Relaxed structures from a DFT study of these cases:
- an inhibitor layer of pivalic acid (bound by tBuCOOH → C5H9O* + O* + ½ H2) on bare Mo(110)
- a full inhibitor layer of pivalic acid (bound by tBuCOOH → C5H9O* + O* + ½ H2) on bare Mo(110)

They can include metastable forms and reference structures, such as a clean host or a free molecule. Learned potentials proposed many of the starting structures, and made any amorphous part.

A slab (C15H27Mo88O6), relaxed in r2SCAN+rVV10 with the first 44 atoms held:
136
Lattice="12.9631 0 0 -6.1003 11.8623 0 0 0 25" pbc="T T F"
Mo 6.482 0 6
Mo 9.15 0.539 6
Mo 11.819 1.078 6
Mo 1.525 1.618 6
Mo 4.194 2.157 6
Mo 6.863 2.696 6
Mo 9.532 3.235 6
Mo -0.762 3.774 6
Mo 1.906 4.314 6
Mo 4.575 4.853 6
Mo 7.244 5.392 6
Mo -3.05 5.931 6
Mo -0.381 6.47 6
Mo 2.288 7.01 6
Mo 4.957 7.549 6
Mo 7.625 8.088 6
Mo -2.669 8.627 6
Mo 0 9.166 6
Mo 2.669 9.706 6
Mo 5.338 10.245 6
Mo -4.957 10.784 6
Mo -2.288 11.323 6
Mo 0 0 8.223
Mo 2.669 0.539 8.223
Mo 5.338 1.078 8.223
Mo 8.007 1.618 8.223
Mo 10.676 2.157 8.223
Mo 0.381 2.696 8.223
Mo 3.05 3.235 8.223
Mo 5.719 3.774 8.223
Mo 8.388 4.314 8.223
Mo -1.906 4.853 8.223
Mo 0.763 5.392 8.223
Mo 3.431 5.931 8.223
Mo 6.1 6.47 8.223
Mo 8.769 7.01 8.223
Mo -1.525 7.549 8.223
Mo 1.144 8.088 8.223
Mo 3.813 8.627 8.223
Mo 6.482 9.166 8.223
Mo -3.813 9.706 8.223
Mo -1.144 10.245 8.223
Mo 1.525 10.784 8.223
Mo 4.194 11.323 8.223
Mo -0.775 3.78 10.42
Mo 4.6 4.87 10.444
Mo 7.244 5.391 10.441
Mo -0.364 6.458 10.443
Mo 0.006 9.164 10.435
Mo 5.353 10.259 10.434
Mo -2.281 11.304 10.446
Mo 6.489 0.015 10.485
Mo 9.165 0.545 10.469
Mo 11.832 1.083 10.482
Mo 1.533 1.622 10.471
Mo 4.201 2.16 10.48
Mo 6.869 2.708 10.466
Mo 9.528 3.233 10.461
Mo 1.917 4.319 10.47
Mo -3.048 5.949 10.454
Mo 2.308 7.025 10.481
Mo 4.955 7.561 10.491
Mo 7.635 8.099 10.487
Mo -2.661 8.637 10.471
Mo 2.659 9.726 10.47
Mo -4.946 10.808 10.459
Mo 12.922 0 12.598
Mo 5.288 1.027 12.592
Mo 10.7 2.281 12.568
Mo 3.08 3.278 12.63
Mo 8.452 4.419 12.563
Mo -1.878 4.855 12.583
Mo 0.7 5.371 12.585
Mo 8.772 6.991 12.617
Mo -1.475 7.555 12.607
Mo 3.918 8.733 12.635
Mo 6.481 9.262 12.641
Mo 1.504 10.702 12.593
Mo 2.71 0.545 12.666
Mo 8.046 1.662 12.733
Mo 0.408 2.763 12.659
Mo 5.783 3.766 12.663
Mo 3.434 5.878 12.668
Mo 6.15 6.475 12.673
Mo 1.184 8.09 12.652
Mo -3.771 9.725 12.667
Mo -1.133 10.243 12.665
Mo 4.179 11.397 12.665
O 8.694 0.061 13.828
O 6.402 2.212 13.826
O 1.838 6.518 13.8
O 4.54 7.116 14.037
O 1.078 1.147 14.057
O -3.139 8.151 14.075
C 2.022 2.193 14.2
C 5.491 8.144 14.215
C -2.039 9.025 14.231
H 3.068 4.503 15.331
H 0.37 9.885 15.34
H 7.491 9.559 15.378
H 4.28 3.2 15.465
H 6.041 10.564 15.542
H -0.196 7.456 15.589
H -0.862 11.139 15.562
C 2.218 2.526 15.68
C 5.661 8.427 15.706
C -1.63 9.1 15.703
C 3.321 3.569 15.846
H 0.626 4.009 15.754
H 3.781 9.518 15.819
H 7.316 7.035 15.943
C 6.538 9.66 15.907
C -0.537 10.149 15.896
H 3.522 0.819 15.991
H -1.849 6.948 15.979
H 0.088 2.36 16.116
C -1.101 7.727 16.142
C 0.903 3.075 16.25
H 5.724 6.305 16.201
H 3.638 7.802 16.243
H -3.32 10.38 16.183
C 4.278 8.682 16.323
H 1.817 0.505 16.366
C 2.614 1.248 16.423
C 6.32 7.206 16.361
H -3.595 8.666 16.527
C -2.854 9.465 16.55
H 3.45 3.806 16.905
H 6.76 9.795 16.969
H -0.268 10.219 16.953
H -0.855 7.751 17.207
H 1.016 3.271 17.319
H 6.418 7.366 17.438
H 4.387 8.941 17.379
H 2.805 1.469 17.476
H -2.552 9.625 17.588
